Relaxed structures from a DFT study of these cases:
- a 2-atom W cluster on α-cristobalite SiO2(101) with 4.9 F per nm²
- a single W adatom on α-cristobalite SiO2(101) with 4.9 F per nm²
- a 3-atom W cluster on α-cristobalite SiO2(101) with 4.9 F per nm²
- a 4-atom W cluster on α-cristobalite SiO2(101) with 4.9 F per nm²
- a 5-atom W cluster on α-cristobalite SiO2(101) with 4.9 F per nm²
- a 6-atom W cluster on α-cristobalite SiO2(101) with 4.9 F per nm²

They can include metastable forms and reference structures, such as a clean host or a free molecule. Learned potentials proposed many of the starting structures, and made any amorphous part.

A slab (F8H8O56Si32W5), relaxed in r2SCAN+rVV10 with the first 40 atoms held:
109
Lattice="12.8567 0 0 -2.0524 12.6918 0 0 0 26.7" pbc="T T F"
H 7.08 2.814 2
H 3.353 5.987 2
H -0.375 9.16 2
H 8.755 12.333 2
H 1.73 0.184 2.474
H 10.859 3.357 2.474
H 7.132 6.53 2.474
H 3.405 9.703 2.474
O 5.86 1.102 3.332
O 2.133 4.275 3.332
O 11.262 7.448 3.332
O 7.535 10.621 3.332
Si 6.589 2.542 3.355
Si 2.862 5.715 3.355
Si -0.866 8.888 3.355
Si 8.264 12.061 3.355
Si 2.254 0.294 3.843
O 9.267 0.518 3.774
Si 11.383 3.467 3.843
O 5.539 3.691 3.774
Si 7.656 6.64 3.843
O 1.812 6.864 3.774
Si 3.929 9.813 3.843
O 10.941 10.037 3.774
O 0 2.816 3.898
O 9.129 5.989 3.898
O 5.402 9.162 3.898
O 1.675 12.335 3.898
Si 5.232 0.017 4.345
O 2.383 1.84 4.29
Si 1.505 3.19 4.345
O 11.512 5.013 4.29
Si 10.634 6.363 4.345
O 7.785 8.186 4.29
Si 6.907 9.536 4.345
O 4.058 11.359 4.29
O 7.806 2.578 4.414
O 4.078 5.75 4.414
O 0.351 8.923 4.414
O 9.48 12.096 4.414
Si 5.377 4.892 4.841
Si 1.646 8.077 4.835
Si 9.1 1.714 4.856
O 10.404 2.674 4.864
O 6.679 5.85 4.871
O 2.967 9.001 4.868
Si 10.785 11.235 4.855
O -0.779 12.204 4.861
O 5.285 0.691 5.802
O 1.536 3.803 5.846
O 10.66 6.979 5.84
O 6.926 10.131 5.845
O 8.891 1.12 6.339
O 5.165 4.313 6.332
O 1.365 7.556 6.34
O 10.666 10.619 6.342
O 2.077 11.491 7.18
Si 4.743 0.295 7.266
O 0.157 2.091 7.274
Si 0.961 3.486 7.321
Si 10.129 6.716 7.339
O 9.394 5.276 7.37
Si 6.41 9.935 7.36
O 5.705 8.463 7.466
O 3.605 1.387 7.676
O 3.507 6.957 7.689
O 5.358 11.082 7.732
Si 5.757 4.405 7.828
O -0.039 4.672 7.766
Si 2.036 7.632 7.792
O 9.091 7.872 7.762
Si -1.562 10.795 7.836
O 10.933 0.577 7.923
Si 9.455 1.236 7.855
O 7.248 3.813 7.896
O -0.068 10.202 7.964
O -1.529 12.365 8.215
O 5.922 0.453 8.344
Si 12.446 0.971 8.293
O 9.63 2.802 8.255
Si 8.764 4.146 8.328
O 5.833 5.952 8.328
Si 4.969 7.295 8.254
O 2.168 3.445 8.401
O 11.371 6.757 8.376
O 2.263 9.129 8.415
O 7.671 9.982 8.369
Si 1.448 10.659 8.469
Si 3.49 2.59 8.734
O 4.779 3.556 8.788
Si -0.2 5.892 8.802
O 1.13 6.808 8.838
Si 8.96 9.114 8.793
O 10.299 9.996 8.829
O 8.466 0.497 8.876
Si 5.083 12.209 8.932
F 12.511 1.577 9.745
F 8.778 4.694 9.806
F 4.7 7.802 9.767
F 3.358 1.965 10.184
F 8.723 8.539 10.235
F -0.408 5.344 10.257
W 3.098 9.471 10.604
W 1.76 11.618 10.819
F -0.085 12.041 10.878
W 4.774 11.095 11.185
F 6.568 10.659 11.564
W 3.47 12.604 12.431
W 2.564 10.371 12.74

A slab (F8H8O56Si32W5, net moment 2 μB), relaxed in PBEsol with the first 40 atoms held:
109
Lattice="12.8567 0 0 -2.0524 12.6918 0 0 0 26.7" pbc="T T F"
H 7.08 2.814 2
H 3.353 5.987 2
H -0.375 9.16 2
H 8.755 12.333 2
H 1.73 0.184 2.474
H 10.859 3.357 2.474
H 7.132 6.53 2.474
H 3.405 9.703 2.474
O 5.86 1.102 3.332
O 2.133 4.275 3.332
O 11.262 7.448 3.332
O 7.535 10.621 3.332
Si 6.589 2.542 3.355
Si 2.862 5.715 3.355
Si -0.866 8.888 3.355
Si 8.264 12.061 3.355
Si 2.254 0.294 3.843
O 9.267 0.518 3.774
Si 11.383 3.467 3.843
O 5.539 3.691 3.774
Si 7.656 6.64 3.843
O 1.812 6.864 3.774
Si 3.929 9.813 3.843
O 10.941 10.037 3.774
O 0 2.816 3.898
O 9.129 5.989 3.898
O 5.402 9.162 3.898
O 1.675 12.335 3.898
Si 5.232 0.017 4.345
O 2.383 1.84 4.29
Si 1.505 3.19 4.345
O 11.512 5.013 4.29
Si 10.634 6.363 4.345
O 7.785 8.186 4.29
Si 6.907 9.536 4.345
O 4.058 11.359 4.29
O 7.806 2.578 4.414
O 4.078 5.75 4.414
O 0.351 8.923 4.414
O 9.48 12.096 4.414
Si 9.105 1.716 4.859
O 10.413 2.675 4.882
Si 5.38 4.89 4.857
O 6.686 5.85 4.883
Si 1.653 8.064 4.859
O 2.96 9.021 4.884
Si 10.779 11.238 4.854
O -0.769 12.193 4.884
O 1.551 3.82 5.842
O 10.66 7.007 5.843
O 6.926 10.175 5.83
O 5.276 0.62 5.853
O 10.553 10.651 6.349
O 8.907 1.128 6.357
O 5.191 4.299 6.355
O 1.457 7.467 6.354
Si 1.045 3.518 7.35
O 9.434 5.263 7.344
Si 4.826 0.379 7.397
O 0.339 2.061 7.351
Si 10.175 6.698 7.356
Si 6.441 9.957 7.358
O 5.73 8.503 7.461
O 2.032 11.633 7.479
O -0.11 10.132 7.731
Si 9.573 1.285 7.827
O 3.753 1.539 7.786
Si 5.836 4.46 7.838
O -0.041 4.638 7.788
Si 2.101 7.603 7.841
Si -1.584 10.78 7.8
O 5.438 11.129 7.786
O 11.045 0.605 7.857
O 7.307 3.78 7.89
O 3.594 6.97 7.859
O 9.106 7.808 7.87
O 6.009 6.019 8.25
Si 12.546 0.963 8.339
O 9.744 2.84 8.258
Si 8.812 4.153 8.338
O 2.216 9.137 8.326
O 7.768 10.017 8.3
O -1.464 12.317 8.29
O 6.065 0.497 8.424
O 2.27 3.6 8.404
O 11.418 6.757 8.39
Si 5.084 7.339 8.364
Si 1.34 10.491 8.376
Si 3.576 2.748 8.842
Si -0.162 5.867 8.834
Si 9.001 9.122 8.792
O 8.63 0.546 8.928
O 4.869 3.716 8.896
O 1.172 6.769 8.871
O 10.373 9.949 8.871
Si 5.124 12.145 9.052
F 12.536 1.526 9.816
F 8.83 4.711 9.819
F 3.73 10.947 9.753
F 5.057 7.795 9.882
F 1.077 10.963 9.861
F 3.348 2.191 10.299
F -0.408 5.323 10.292
F 8.675 8.684 10.32
W 6.734 12.583 10.997
W 4.918 11.155 11.473
W 7.223 10.277 11.581
W 7.343 0.366 12.956
W 6.784 11.422 13.55

A slab (F8H8O56Si32W5), relaxed in rev-vdW-DF2 with the first 40 atoms held:
109
Lattice="12.8567 0 0 -2.0524 12.6918 0 0 0 26.7" pbc="T T F"
H 7.08 2.814 2
H 3.353 5.987 2
H -0.375 9.16 2
H 8.755 12.333 2
H 1.73 0.184 2.474
H 10.859 3.357 2.474
H 7.132 6.53 2.474
H 3.405 9.703 2.474
O 5.86 1.102 3.332
O 2.133 4.275 3.332
O 11.262 7.448 3.332
O 7.535 10.621 3.332
Si 6.589 2.542 3.355
Si 2.862 5.715 3.355
Si -0.866 8.888 3.355
Si 8.264 12.061 3.355
Si 2.254 0.294 3.843
O 9.267 0.518 3.774
Si 11.383 3.467 3.843
O 5.539 3.691 3.774
Si 7.656 6.64 3.843
O 1.812 6.864 3.774
Si 3.929 9.813 3.843
O 10.941 10.037 3.774
O 0 2.816 3.898
O 9.129 5.989 3.898
O 5.402 9.162 3.898
O 1.675 12.335 3.898
Si 5.232 0.017 4.345
O 2.383 1.84 4.29
Si 1.505 3.19 4.345
O 11.512 5.013 4.29
Si 10.634 6.363 4.345
O 7.785 8.186 4.29
Si 6.907 9.536 4.345
O 4.058 11.359 4.29
O 7.806 2.578 4.414
O 4.078 5.75 4.414
O 0.351 8.923 4.414
O 9.48 12.096 4.414
Si 9.098 1.703 4.884
O 10.411 2.668 4.88
Si 5.378 4.885 4.861
O 6.685 5.85 4.892
Si 1.654 8.061 4.864
O 2.963 9.02 4.893
Si 10.776 11.235 4.86
O -0.77 12.193 4.891
O 5.249 0.636 5.85
O 1.582 3.886 5.817
O 10.683 7.051 5.829
O 6.879 10.196 5.83
O 5.188 4.255 6.348
O 8.909 1.105 6.391
O 1.475 7.452 6.362
O 10.55 10.628 6.354
O 1.691 11.596 7.171
Si 4.599 0.296 7.3
Si 1.108 3.626 7.343
O 9.254 5.457 7.307
Si 10.124 6.816 7.332
O 5.769 8.349 7.338
Si 6.291 9.899 7.313
O 0.471 2.142 7.374
O 11.181 0.666 7.647
O 3.585 1.515 7.696
O 5.116 10.902 7.749
Si 9.722 1.393 7.788
O 7.367 3.703 7.833
Si 5.878 4.346 7.82
O 0.007 4.738 7.77
O 9.12 8.013 7.787
Si -1.66 10.799 7.835
O 9.945 3.017 7.901
Si 2.098 7.64 7.858
O -0.266 9.973 7.925
O 3.572 6.963 7.956
Si 8.872 4.178 8.212
O 2.236 9.216 8.236
O -1.36 12.348 8.207
Si 12.636 0.994 8.262
O 5.984 5.899 8.286
Si 5.117 7.26 8.337
O 7.555 10.068 8.342
Si 1.237 10.489 8.262
O 2.356 3.731 8.384
O 11.335 6.777 8.41
O 5.689 0.166 8.475
Si 3.556 2.711 8.787
Si -0.199 5.942 8.837
Si 8.86 9.243 8.789
O 4.959 3.514 8.866
O 1.099 6.904 8.901
O 10.154 10.189 8.929
O 9.034 0.929 9.149
Si 4.621 11.691 9.169
F 8.931 4.59 9.748
F 1.253 11.14 9.712
F 12.534 1.484 9.771
F 5.215 7.804 9.835
F 3.283 2.13 10.241
F -0.432 5.348 10.285
F 8.507 8.735 10.285
W 6.278 12.633 10.686
W 6.605 10.34 11.374
W 4.203 10.684 11.449
F 2.829 9.38 11.669
W 6.375 0.34 12.048
W 5.896 11.678 13.233

A slab (F8H8O56Si32W6), relaxed in r2SCAN+rVV10 with the first 40 atoms held:
110
Lattice="12.8567 0 0 -2.0524 12.6918 0 0 0 26.7" pbc="T T F"
H 7.08 2.814 2
H 3.353 5.987 2
H -0.375 9.16 2
H 8.755 12.333 2
H 1.73 0.184 2.474
H 10.859 3.357 2.474
H 7.132 6.53 2.474
H 3.405 9.703 2.474
O 5.86 1.102 3.332
O 2.133 4.275 3.332
O 11.262 7.448 3.332
O 7.535 10.621 3.332
Si 6.589 2.542 3.355
Si 2.862 5.715 3.355
Si -0.866 8.888 3.355
Si 8.264 12.061 3.355
Si 2.254 0.294 3.843
O 9.267 0.518 3.774
Si 11.383 3.467 3.843
O 5.539 3.691 3.774
Si 7.656 6.64 3.843
O 1.812 6.864 3.774
Si 3.929 9.813 3.843
O 10.941 10.037 3.774
O 0 2.816 3.898
O 9.129 5.989 3.898
O 5.402 9.162 3.898
O 1.675 12.335 3.898
Si 5.232 0.017 4.345
O 2.383 1.84 4.29
Si 1.505 3.19 4.345
O 11.512 5.013 4.29
Si 10.634 6.363 4.345
O 7.785 8.186 4.29
Si 6.907 9.536 4.345
O 4.058 11.359 4.29
O 7.806 2.578 4.414
O 4.078 5.75 4.414
O 0.351 8.923 4.414
O 9.48 12.096 4.414
Si 9.102 1.721 4.838
Si 5.374 4.89 4.847
Si 1.649 8.063 4.845
Si 10.779 11.238 4.848
O 10.407 2.672 4.868
O 6.679 5.847 4.864
O 2.952 9.022 4.865
O -0.772 12.19 4.867
O 5.278 0.646 5.827
O 1.542 3.804 5.837
O 10.671 6.987 5.835
O 6.94 10.193 5.828
O 8.871 1.131 6.324
O 5.178 4.298 6.333
O 1.461 7.465 6.331
O 10.58 10.648 6.336
Si 4.736 0.428 7.326
O 9.411 5.245 7.319
Si 10.144 6.684 7.329
O 5.664 8.453 7.268
Si 6.426 9.868 7.318
O 0.339 2.124 7.434
Si 1.091 3.557 7.373
O 1.959 11.677 7.396
O 11.052 0.636 7.712
O 3.756 1.615 7.726
Si 9.581 1.271 7.768
Si 5.804 4.48 7.808
O 0.019 4.71 7.761
Si 2.087 7.631 7.813
O 9.08 7.82 7.756
Si -1.651 10.788 7.822
O 5.362 10.984 7.821
O 7.267 3.786 7.869
O 3.559 6.97 7.879
O -0.165 10.155 7.854
O 9.669 2.807 8.245
O 6.006 6.043 8.185
O 2.245 9.194 8.197
O 6.023 0.452 8.328
Si 12.51 0.99 8.332
Si 8.775 4.141 8.304
Si 5.071 7.343 8.274
Si 1.334 10.514 8.312
O -1.541 12.323 8.292
O 2.333 3.658 8.377
O 11.362 6.738 8.382
O 7.644 9.899 8.371
Si 5.257 12.289 8.731
O 8.661 0.436 8.812
Si -0.174 5.914 8.809
O 1.103 6.895 8.85
Si 8.941 9.041 8.799
O 10.253 9.964 8.829
O 4.81 3.821 8.892
Si 3.434 2.599 9.011
F 1.994 1.553 9.702
F 5.126 7.928 9.735
F 12.241 1.47 9.807
F 8.802 4.708 9.773
F 1.344 10.988 9.814
F 8.713 8.487 10.248
F -0.389 5.353 10.257
F 4.932 11.871 10.268
W 4.929 3.279 10.988
W 5.645 0.764 11.333
W 3.194 1.78 11.463
W 6.371 2.479 12.814
W 4.362 0.666 13.354
W 4.185 2.994 13.574

A slab (F8H8O56Si32W6), relaxed in r2SCAN+rVV10 with the first 40 atoms held:
110
Lattice="12.8567 0 0 -2.0524 12.6918 0 0 0 26.7" pbc="T T F"
H 7.08 2.814 2
H 3.353 5.987 2
H -0.375 9.16 2
H 8.755 12.333 2
H 1.73 0.184 2.474
H 10.859 3.357 2.474
H 7.132 6.53 2.474
H 3.405 9.703 2.474
O 5.86 1.102 3.332
O 2.133 4.275 3.332
O 11.262 7.448 3.332
O 7.535 10.621 3.332
Si 6.589 2.542 3.355
Si 2.862 5.715 3.355
Si -0.866 8.888 3.355
Si 8.264 12.061 3.355
Si 2.254 0.294 3.843
O 9.267 0.518 3.774
Si 11.383 3.467 3.843
O 5.539 3.691 3.774
Si 7.656 6.64 3.843
O 1.812 6.864 3.774
Si 3.929 9.813 3.843
O 10.941 10.037 3.774
O 0 2.816 3.898
O 9.129 5.989 3.898
O 5.402 9.162 3.898
O 1.675 12.335 3.898
Si 5.232 0.017 4.345
O 2.383 1.84 4.29
Si 1.505 3.19 4.345
O 11.512 5.013 4.29
Si 10.634 6.363 4.345
O 7.785 8.186 4.29
Si 6.907 9.536 4.345
O 4.058 11.359 4.29
O 7.806 2.578 4.414
O 4.078 5.75 4.414
O 0.351 8.923 4.414
O 9.48 12.096 4.414
Si 9.104 1.716 4.847
Si 1.653 8.071 4.838
Si 10.772 11.249 4.835
O 10.404 2.677 4.862
Si 5.378 4.888 4.852
O 6.678 5.85 4.861
O 2.953 9.027 4.869
O -0.764 12.177 4.868
O 5.245 0.625 5.838
O 6.94 10.172 5.83
O 1.585 3.764 5.851
O 10.673 6.955 5.861
O 8.908 1.094 6.317
O 5.187 4.291 6.331
O 1.466 7.511 6.34
O 10.484 10.709 6.327
Si 4.7 0.484 7.35
Si 0.999 3.459 7.319
O 9.299 5.246 7.29
Si 10.083 6.65 7.336
O 5.634 8.482 7.319
Si 6.386 9.913 7.32
O 0.298 2.02 7.39
O 1.879 11.733 7.454
O -0.064 4.664 7.616
O 3.696 1.687 7.684
O -0.242 10.107 7.671
O 5.342 11.068 7.731
O 11.056 0.583 7.797
Si 9.581 1.233 7.787
Si 5.746 4.446 7.845
Si 2.054 7.667 7.833
O 9.086 7.839 7.771
Si -1.706 10.806 7.781
O 7.211 3.759 7.952
O 3.523 7.036 7.952
O 9.665 2.804 8.178
O 5.938 6.023 8.193
Si 1.2 10.526 8.229
Si 8.74 4.111 8.302
Si 5.062 7.356 8.316
O 2.129 9.225 8.302
O -1.44 12.317 8.342
O 5.956 0.476 8.368
O 11.278 6.606 8.448
O 7.614 9.921 8.371
O 2.124 3.621 8.492
Si 12.478 1.039 8.559
Si -0.195 5.84 8.691
O 8.589 0.478 8.817
O 1.037 6.86 8.792
Si 8.91 9.071 8.797
O 10.231 9.995 8.822
Si 5.193 12.293 8.783
O 4.713 3.784 8.861
Si 3.475 2.691 9.017
F 0.872 11.044 9.738
F 8.854 4.695 9.758
F 5.145 7.907 9.788
F -0.149 5.11 10.133
F 4.955 11.696 10.213
F 8.71 8.525 10.254
W 1.58 0.113 10.443
W 1.057 3.046 10.582
W 12.016 1.617 10.901
W 3.388 1.587 11.183
F 10.249 2.208 11.203
F 5.054 1.036 11.862
W -1.933 12.512 12.223
W 1.392 1.907 12.586

A slab (F8H8O56Si32W6), relaxed in PBEsol with the first 40 atoms held:
110
Lattice="12.8567 0 0 -2.0524 12.6918 0 0 0 26.7" pbc="T T F"
H 7.08 2.814 2
H 3.353 5.987 2
H -0.375 9.16 2
H 8.755 12.333 2
H 1.73 0.184 2.474
H 10.859 3.357 2.474
H 7.132 6.53 2.474
H 3.405 9.703 2.474
O 5.86 1.102 3.332
O 2.133 4.275 3.332
O 11.262 7.448 3.332
O 7.535 10.621 3.332
Si 6.589 2.542 3.355
Si 2.862 5.715 3.355
Si -0.866 8.888 3.355
Si 8.264 12.061 3.355
Si 2.254 0.294 3.843
O 9.267 0.518 3.774
Si 11.383 3.467 3.843
O 5.539 3.691 3.774
Si 7.656 6.64 3.843
O 1.812 6.864 3.774
Si 3.929 9.813 3.843
O 10.941 10.037 3.774
O 0 2.816 3.898
O 9.129 5.989 3.898
O 5.402 9.162 3.898
O 1.675 12.335 3.898
Si 5.232 0.017 4.345
O 2.383 1.84 4.29
Si 1.505 3.19 4.345
O 11.512 5.013 4.29
Si 10.634 6.363 4.345
O 7.785 8.186 4.29
Si 6.907 9.536 4.345
O 4.058 11.359 4.29
O 7.806 2.578 4.414
O 4.078 5.75 4.414
O 0.351 8.923 4.414
O 9.48 12.096 4.414
Si 9.105 1.72 4.851
O 10.413 2.673 4.885
Si 5.377 4.889 4.861
O 6.685 5.848 4.881
Si 1.652 8.062 4.857
O 2.958 9.023 4.882
Si 10.781 11.237 4.86
O -0.766 12.192 4.883
O 5.269 0.642 5.84
O 10.672 6.984 5.846
O 6.942 10.186 5.84
O 1.545 3.794 5.851
O 8.871 1.132 6.345
O 5.177 4.303 6.359
O 1.461 7.468 6.353
O 10.582 10.651 6.359
O 5.661 8.459 7.314
Si 6.432 9.876 7.343
Si 4.737 0.438 7.354
Si 1.102 3.561 7.399
O 9.412 5.253 7.362
Si 10.152 6.694 7.352
O 1.96 11.684 7.446
O 0.334 2.134 7.482
O 11.059 0.625 7.738
Si 9.588 1.277 7.795
O 3.753 1.629 7.759
Si 5.813 4.487 7.84
O 0.03 4.728 7.779
Si 2.094 7.638 7.84
O 9.083 7.837 7.774
O 5.364 11.001 7.838
O 7.274 3.778 7.898
O 3.563 6.956 7.91
O -0.159 10.143 7.885
Si -1.643 10.795 7.851
O 6.027 6.051 8.227
O 2.27 9.203 8.232
O 9.693 2.815 8.282
Si 5.072 7.346 8.325
O -1.517 12.331 8.332
O 6.034 0.48 8.353
Si 12.51 0.992 8.383
O 2.346 3.673 8.412
Si 8.781 4.145 8.352
O 11.372 6.762 8.411
O 7.652 9.924 8.403
Si 1.338 10.515 8.364
Si -0.165 5.925 8.842
Si 8.947 9.052 8.833
Si 5.263 12.303 8.765
O 8.674 0.449 8.861
O 4.824 3.83 8.944
O 1.113 6.914 8.898
O 10.264 9.979 8.877
Si 3.443 2.607 9.064
F 1.98 1.574 9.78
F 8.801 4.696 9.835
F 5.115 7.915 9.802
F 12.225 1.451 9.869
F 1.338 10.967 9.88
F -0.391 5.362 10.297
F 8.712 8.493 10.288
F 4.937 11.865 10.308
W 4.951 3.271 11.02
W 5.664 0.746 11.395
W 3.21 1.785 11.497
W 6.38 2.477 12.857
W 4.359 0.677 13.398
W 4.196 3.008 13.607

A slab (F8H8O56Si32W6), relaxed in rev-vdW-DF2 with the first 40 atoms held:
110
Lattice="12.8567 0 0 -2.0524 12.6918 0 0 0 26.7" pbc="T T F"
H 7.08 2.814 2
H 3.353 5.987 2
H -0.375 9.16 2
H 8.755 12.333 2
H 1.73 0.184 2.474
H 10.859 3.357 2.474
H 7.132 6.53 2.474
H 3.405 9.703 2.474
O 5.86 1.102 3.332
O 2.133 4.275 3.332
O 11.262 7.448 3.332
O 7.535 10.621 3.332
Si 6.589 2.542 3.355
Si 2.862 5.715 3.355
Si -0.866 8.888 3.355
Si 8.264 12.061 3.355
Si 2.254 0.294 3.843
O 9.267 0.518 3.774
Si 11.383 3.467 3.843
O 5.539 3.691 3.774
Si 7.656 6.64 3.843
O 1.812 6.864 3.774
Si 3.929 9.813 3.843
O 10.941 10.037 3.774
O 0 2.816 3.898
O 9.129 5.989 3.898
O 5.402 9.162 3.898
O 1.675 12.335 3.898
Si 5.232 0.017 4.345
O 2.383 1.84 4.29
Si 1.505 3.19 4.345
O 11.512 5.013 4.29
Si 10.634 6.363 4.345
O 7.785 8.186 4.29
Si 6.907 9.536 4.345
O 4.058 11.359 4.29
O 7.806 2.578 4.414
O 4.078 5.75 4.414
O 0.351 8.923 4.414
O 9.48 12.096 4.414
Si 9.104 1.716 4.862
O 10.415 2.673 4.895
Si 5.374 4.886 4.861
O 6.687 5.846 4.891
Si 1.651 8.059 4.864
O 2.96 9.023 4.891
Si 10.781 11.233 4.865
O -0.766 12.192 4.892
O 5.253 0.67 5.836
O 1.542 3.818 5.846
O 10.665 6.996 5.845
O 6.953 10.194 5.839
O 5.157 4.276 6.349
O 8.88 1.112 6.357
O 1.452 7.448 6.354
O 10.583 10.621 6.358
Si 4.7 0.434 7.344
O 5.681 8.427 7.283
Si 6.418 9.868 7.332
O 0.321 2.104 7.407
Si 1.071 3.554 7.385
O 9.434 5.234 7.361
Si 10.148 6.695 7.353
O 1.925 11.665 7.369
O 11.042 0.573 7.809
Si 9.566 1.235 7.829
O 3.725 1.612 7.822
Si 5.821 4.448 7.817
O -0.02 4.701 7.788
Si 2.101 7.605 7.84
O 9.064 7.829 7.783
Si -1.631 10.765 7.849
O 5.323 10.978 7.804
O 7.286 3.739 7.858
O 3.576 6.922 7.89
O -0.154 10.088 7.907
O 6.038 6.011 8.222
O 2.29 9.178 8.22
Si 12.53 0.963 8.343
O 9.694 2.78 8.307
Si 8.788 4.12 8.341
Si 5.088 7.317 8.303
Si 1.356 10.495 8.33
O -1.464 12.319 8.283
O 5.981 0.44 8.369
O 2.293 3.638 8.426
O 11.376 6.782 8.405
O 7.628 9.922 8.41
Si 8.929 9.051 8.843
Si 5.21 12.252 8.781
O 8.624 0.408 8.873
O 4.851 3.78 8.942
Si -0.182 5.91 8.855
O 1.125 6.871 8.899
O 10.248 9.985 8.881
Si 3.474 2.669 9.111
F 12.424 1.454 9.841
F 8.755 4.688 9.824
F 5.134 7.905 9.778
F 1.411 11.005 9.836
F -0.442 5.363 10.311
F 8.695 8.486 10.3
F 4.84 11.75 10.284
W 5.256 3.36 11.107
W 5.385 0.724 11.307
F 1.226 3.014 11.512
W 3.036 2.419 11.608
W 6.555 2.056 12.834
W 4.06 0.881 13.279
W 4.605 3.23 13.551
